Relaxed crystal structures

K2PtAs2 (Cmcm), relaxed in HSEsol:
{"group": "Cmcm", "cell": {"a": 6.374, "b": 14.228, "c": 6.056}, "sites": [["K", "4c", 0, 0.2042, 0.25], ["K", "4c", 0, 0.5794, 0.25], ["Pt", "4a", 0, 0, 0], ["As", "8g", 0.1885, 0.8898, 0.25]]}

Rb2PtAs2 (Cmcm), relaxed in HSEsol:
{"group": "Cmcm", "cell": {"a": 6.616, "b": 14.502, "c": 6.247}, "sites": [["Rb", "4c", 0, 0.2054, 0.25], ["Rb", "4c", 0, 0.5831, 0.25], ["Pt", "4a", 0, 0, 0], ["As", "8g", 0.1816, 0.8953, 0.25]]}

Cs2MgAs2 (P3121), relaxed in r2SCAN:
{"group": "P3_121", "cell": {"a": 9.118, "c": 7.869}, "sites": [["Cs", "6c", 0.4695, 0.2452, 0.8037], ["Mg", "3b", 0.8924, 0, "5/6"], ["As", "6c", 0.3125, 0.1359, 0.2443]]}

K2HgAs2 (Pbcn), relaxed in r2SCAN:
{"group": "Pbcn", "cell": {"a": 10.207, "b": 8.28, "c": 8.707}, "sites": [["K", "8d", 0.8173, 0.5035, 0.1097], ["Hg", "4a", 0, 0, 0], ["As", "8d", 0.0923, 0.2268, 0.1566]]}

Cs2HgAs2 (Pbcn), relaxed in HSEsol:
{"group": "Pbcn", "cell": {"a": 11.131, "b": 8.519, "c": 9.086}, "sites": [["Cs", "8d", 0.8138, 0.487, 0.097], ["Hg", "4a", 0, 0, 0], ["As", "8d", 0.0809, 0.2134, 0.1579]]}

K2MgAs2 (P-421m), relaxed in HSEsol:
{"group": "P-42_1m", "cell": {"a": 6.075, "c": 7.334}, "sites": [["K", "4e", 0.1854, 0.6854, 0.6584], ["Mg", "2a", 0, 0, 0], ["As", "4e", 0.1476, 0.6476, 0.1856]]}

Li2MgAs2 (P-421m), relaxed in HSEsol:
{"group": "P-42_1m", "cell": {"a": 5.361, "c": 6.946}, "sites": [["Li", "4e", 0.2273, 0.7273, 0.613], ["Mg", "2a", 0, 0, 0], ["As", "4e", 0.1661, 0.6661, 0.2472]]}

Rb2PdAs2 (Cmcm), relaxed in HSEsol:
{"group": "Cmcm", "cell": {"a": 6.709, "b": 14.576, "c": 6.142}, "sites": [["Rb", "4c", 0, 0.2074, 0.25], ["Rb", "4c", 0, 0.5833, 0.25], ["Pd", "4a", 0, 0, 0], ["As", "8g", 0.1777, 0.894, 0.25]]}
